Relaxed crystal structures

ZnNb5S12 (P2/c), relaxed in r2SCAN+rVV10:
{"group": "P2/c", "cell": {"a": 10.115, "b": 5.827, "c": 12.198, "beta": 93.47}, "sites": [["Zn", "2e", 0, 0.0364, 0.25], ["Nb", "4g", 0.1699, 0.5187, 0.232], ["Nb", "4g", 0.3353, -0.0006, 0.2364], ["Nb", "2f", 0.5, 0.506, 0.25], ["S", "4g", 0.0066, 0.3642, 0.3787], ["S", "4g", 0.1656, 0.848, 0.3593], ["S", "4g", 0.1861, 0.8248, 0.1009], ["S", "4g", 0.3312, 0.3344, 0.3657], ["S", "4g", 0.333, 0.3342, 0.1136], ["S", "4g", 0.493, 0.8327, 0.3778]]}

SnNb7S16 (Pmma), relaxed in r2SCAN+rVV10:
{"group": "Pmma", "cell": {"a": 12.227, "b": 13.472, "c": 5.83}, "sites": [["Sn", "2e", 0.25, 0, 0.0095], ["Nb", "2f", 0.25, 0.5, 0.9899], ["Nb", "4k", 0.25, 0.1339, 0.508], ["Nb", "4k", 0.25, 0.2567, 0.9821], ["Nb", "4k", 0.25, 0.3747, 0.4979], ["S", "4i", 0.122, 0, 0.3642], ["S", "4j", 0.1249, 0.5, 0.3261], ["S", "8l", 0.1188, 0.1324, 0.8303], ["S", "8l", 0.121, 0.3776, 0.8239], ["S", "8l", 0.124, 0.2503, 0.3222]]}

SnNb5S12 (Pmma), relaxed in r2SCAN+rVV10:
{"group": "Pmma", "cell": {"a": 12.246, "b": 10.139, "c": 5.842}, "sites": [["Sn", "2e", 0.25, 0, 0.0057], ["Nb", "2f", 0.25, 0.5, 0.5002], ["Nb", "4k", 0.25, 0.1779, 0.5061], ["Nb", "4k", 0.25, 0.3424, 0.983], ["S", "4i", 0.1224, 0, 0.3623], ["S", "4j", 0.1199, 0.5, 0.8199], ["S", "8l", 0.1195, 0.1765, 0.8294], ["S", "8l", 0.1249, 0.3333, 0.3215]]}

MnNb7S16 (Pmma), relaxed in r2SCAN+rVV10:
{"group": "Pmma", "cell": {"a": 12.104, "b": 13.293, "c": 5.746}, "sites": [["Mn", "2e", 0.25, 0, 0.0028], ["Nb", "2f", 0.25, 0.5, 0.9998], ["Nb", "4k", 0.25, 0.124, 0.4944], ["Nb", "4k", 0.25, 0.2471, 0.0003], ["Nb", "4k", 0.25, 0.3736, 0.4995], ["S", "4i", 0.1252, 0, 0.3188], ["S", "4j", 0.1211, 0.5, 0.333], ["S", "8l", 0.1201, 0.2489, 0.3323], ["S", "8l", 0.1213, 0.3736, 0.8332], ["S", "8l", 0.1266, 0.1178, 0.8365]]}

LaNb7S16 (Pmma), relaxed in r2SCAN+rVV10:
{"group": "Pmma", "cell": {"a": 12.04, "b": 13.961, "c": 5.896}, "sites": [["La", "2e", 0.25, 0, 0.0063], ["Nb", "2f", 0.25, 0.5, -0.0008], ["Nb", "4k", 0.25, 0.1449, 0.5288], ["Nb", "4k", 0.25, 0.2654, 0.9882], ["Nb", "4k", 0.25, 0.3776, 0.5033], ["S", "4i", 0.1281, 0, 0.421], ["S", "4j", 0.1232, 0.5, 0.3362], ["S", "8l", 0.1151, 0.1513, 0.8331], ["S", "8l", 0.12, 0.3835, 0.8307], ["S", "8l", 0.1233, 0.2555, 0.3285]]}

PdNb7S16 (Pmma), relaxed in r2SCAN+rVV10:
{"group": "Pmma", "cell": {"a": 12.051, "b": 13.343, "c": 5.781}, "sites": [["Pd", "2e", 0.25, 0, 0.0326], ["Nb", "2f", 0.25, 0.5, 0.9984], ["Nb", "4k", 0.25, 0.1286, 0.5082], ["Nb", "4k", 0.25, 0.2494, 0.993], ["Nb", "4k", 0.25, 0.3735, 0.5028], ["S", "4i", 0.1233, 0, 0.3475], ["S", "4j", 0.122, 0.5, 0.3354], ["S", "8l", 0.1201, 0.1264, 0.8337], ["S", "8l", 0.1203, 0.3755, 0.8334], ["S", "8l", 0.1209, 0.2485, 0.3286]]}

ZnNb7S16 (P2/c), relaxed in r2SCAN+rVV10:
{"group": "P2/c", "cell": {"a": 13.449, "b": 5.817, "c": 12.169, "beta": 92.5}, "sites": [["Zn", "2e", 0, 0.0324, 0.25], ["Nb", "4g", 0.1273, 0.5171, 0.2294], ["Nb", "4g", 0.2517, -0.0004, 0.2297], ["Nb", "4g", 0.376, 0.5029, 0.2415], ["Nb", "2f", 0.5, 0.0035, 0.25], ["S", "4g", 0.0057, 0.3629, 0.3788], ["S", "4g", 0.1258, 0.8457, 0.3573], ["S", "4g", 0.1381, 0.8268, 0.098], ["S", "4g", 0.2484, 0.3338, 0.3603], ["S", "4g", 0.2494, 0.3358, 0.1072], ["S", "4g", 0.3734, 0.8346, 0.3686], ["S", "4g", 0.3804, 0.8339, 0.1137], ["S", "4g", 0.4981, 0.3344, 0.3783]]}

AuNb7S16 (P2/c), relaxed in r2SCAN+rVV10:
{"group": "P2/c", "cell": {"a": 13.439, "b": 5.814, "c": 12.07, "beta": 91.09}, "sites": [["Au", "2e", 0, 0.0595, 0.25], ["Nb", "4g", 0.1311, 0.5181, 0.2425], ["Nb", "4g", 0.2512, -0.0063, 0.2389], ["Nb", "4g", 0.3745, 0.5048, 0.2458], ["Nb", "2f", 0.5, 0.0009, 0.25], ["S", "4g", 0.0045, 0.3714, 0.3789], ["S", "4g", 0.127, 0.8394, 0.371], ["S", "4g", 0.1376, 0.8292, 0.1056], ["S", "4g", 0.2497, 0.3304, 0.3699], ["S", "4g", 0.2492, 0.3327, 0.1142], ["S", "4g", 0.374, 0.8351, 0.3745], ["S", "4g", 0.3797, 0.8352, 0.1164], ["S", "4g", 0.4989, 0.3373, 0.3777]]}

CuNb7S16 (P2/c), relaxed in r2SCAN+rVV10:
{"group": "P2/c", "cell": {"a": 13.456, "b": 5.858, "c": 15.311, "beta": 129.78}, "sites": [["Cu", "2e", 0, 0.3154, 0.25], ["Nb", "4g", 0.1129, 0.7323, 0.2286], ["Nb", "4g", 0.2428, 0.2361, 0.2267], ["Nb", "4g", 0.3716, 0.7297, 0.2416], ["Nb", "2f", 0.5, 0.2428, 0.25], ["S", "4g", 0.1018, 0.5984, 0.3841], ["S", "4g", 0.1768, 0.0884, 0.3324], ["S", "4g", 0.0218, 0.0507, 0.0782], ["S", "4g", 0.3281, 0.5617, 0.3641], ["S", "4g", 0.1488, 0.5663, 0.1029], ["S", "4g", 0.4573, 0.067, 0.3711], ["S", "4g", 0.2861, 0.0632, 0.1089], ["S", "4g", 0.5896, 0.5714, 0.3829]]}

CuNb7S16 (P2/c), relaxed in optB88-vdW:
{"group": "P2/c", "cell": {"a": 13.534, "b": 5.873, "c": 15.361, "beta": 130.04}, "sites": [["Cu", "2e", 0, 0.313, 0.25], ["Nb", "4g", 0.1136, 0.7326, 0.2295], ["Nb", "4g", 0.2444, 0.2373, 0.2281], ["Nb", "4g", 0.3727, 0.729, 0.2424], ["Nb", "2f", 0.5, 0.2433, 0.25], ["S", "4g", 0.1026, 0.6004, 0.3854], ["S", "4g", 0.1807, 0.0879, 0.3359], ["S", "4g", 0.0224, 0.0528, 0.0799], ["S", "4g", 0.3306, 0.5634, 0.3664], ["S", "4g", 0.1486, 0.5675, 0.1027], ["S", "4g", 0.4594, 0.0661, 0.373], ["S", "4g", 0.2852, 0.062, 0.1086], ["S", "4g", 0.5914, 0.5709, 0.3844]]}

GeNb7S16 (P-1), relaxed in r2SCAN+rVV10:
{"group": "P-1", "cell": {"a": 5.819, "b": 12.328, "c": 13.389, "alpha": 91.75, "beta": 90.4, "gamma": 91.3}, "sites": [["Ge", "2i", 0.0181, 0.1821, 0.0158], ["Nb", "2i", 0.0033, 0.2516, 0.4981], ["Nb", "2i", 0.0087, 0.2396, 0.2579], ["Nb", "2i", 0.0093, 0.2679, 0.7455], ["Nb", "2i", 0.4848, 0.2566, 0.1365], ["Nb", "2i", 0.4939, 0.2471, 0.3763], ["Nb", "2i", 0.4984, 0.2599, 0.6215], ["Nb", "2i", 0.4978, 0.2818, 0.8726], ["S", "2i", 0.109, 0.3423, 0.1021], ["S", "2i", 0.1646, 0.1168, 0.3785], ["S", "2i", 0.1656, 0.1316, 0.6268], ["S", "2i", 0.1679, 0.3933, 0.8672], ["S", "2i", 0.1738, 0.3861, 0.6203], ["S", "2i", 0.1753, 0.3746, 0.3737], ["S", "2i", 0.1813, 0.1347, 0.8692], ["S", "2i", 0.1836, 0.0965, 0.1395], ["S", "2i", 0.3211, 0.6284, 0.745], ["S", "2i", 0.3225, 0.6059, 0.2513], ["S", "2i", 0.3234, 0.6217, 0.5007], ["S", "2i", 0.3331, 0.8553, 0.2466], ["S", "2i", 0.3361, 0.873, 0.4974], ["S", "2i", 0.3368, 0.8791, 0.7523], ["S", "2i", 0.3557, 0.8643, 0.0007], ["S", "2i", 0.3846, 0.6115, 0.9877]]}

HgNb7S16 (P2/c), relaxed in r2SCAN+rVV10:
{"group": "P2/c", "cell": {"a": 13.595, "b": 5.851, "c": 12.03, "beta": 91.88}, "sites": [["Hg", "2e", 0, 0.0207, 0.25], ["Nb", "4g", 0.1314, 0.5217, 0.2355], ["Nb", "4g", 0.2552, 0.9955, 0.2339], ["Nb", "4g", 0.3763, 0.5023, 0.2438], ["Nb", "2f", 0.5, 0.0003, 0.25], ["S", "4g", 0.0036, 0.388, 0.3817], ["S", "4g", 0.1372, 0.8362, 0.3691], ["S", "4g", 0.145, 0.8254, 0.0991], ["S", "4g", 0.2504, 0.3302, 0.3648], ["S", "4g", 0.2504, 0.3339, 0.1107], ["S", "4g", 0.3757, 0.8329, 0.3723], ["S", "4g", 0.3818, 0.833, 0.1142], ["S", "4g", 0.4988, 0.3355, 0.3784]]}

ZnNb5S12 (P2/c), relaxed in optB88-vdW:
{"group": "P2/c", "cell": {"a": 10.172, "b": 5.846, "c": 12.076, "beta": 92.92}, "sites": [["Zn", "2e", 0, 0.0312, 0.25], ["Nb", "4g", 0.1713, 0.5184, 0.2365], ["Nb", "4g", 0.333, -0.0082, 0.2344], ["Nb", "2f", 0.5, 0.5099, 0.25], ["S", "4g", 0.0045, 0.3641, 0.3801], ["S", "4g", 0.1647, 0.8436, 0.3644], ["S", "4g", 0.186, 0.8235, 0.0982], ["S", "4g", 0.3314, 0.33, 0.3672], ["S", "4g", 0.3345, 0.3353, 0.1132], ["S", "4g", 0.491, 0.8364, 0.3799]]}

NiNb7S16 (P21/m), relaxed in r2SCAN+rVV10:
{"group": "P2_1/m", "cell": {"a": 5.82, "b": 13.196, "c": 12.143, "beta": 88.07}, "sites": [["Ni", "2e", 0.0817, 0.25, 0.2669], ["Nb", "4f", 1.0038, 0.4982, 0.2538], ["Nb", "2e", 1.0018, 0.75, 0.2549], ["Nb", "4f", 0.5029, 0.3709, 0.2391], ["Nb", "4f", 0.5034, 0.6246, 0.2528], ["S", "4f", 0.146, 0.367, 0.1318], ["S", "4f", 0.1794, 0.6244, 0.1258], ["S", "4f", 0.1659, 0.6241, 0.3823], ["S", "4f", 0.1862, 0.3736, 0.3788], ["S", "2e", 0.7008, 0.25, 0.3566], ["S", "4f", 0.6658, 0.4949, 0.3766], ["S", "2e", 0.6622, 0.75, 0.3823], ["S", "4f", 0.6805, 0.4999, 0.1201], ["S", "2e", 0.6824, 0.75, 0.1252], ["S", "2e", 0.6191, 0.25, 0.0991]]}
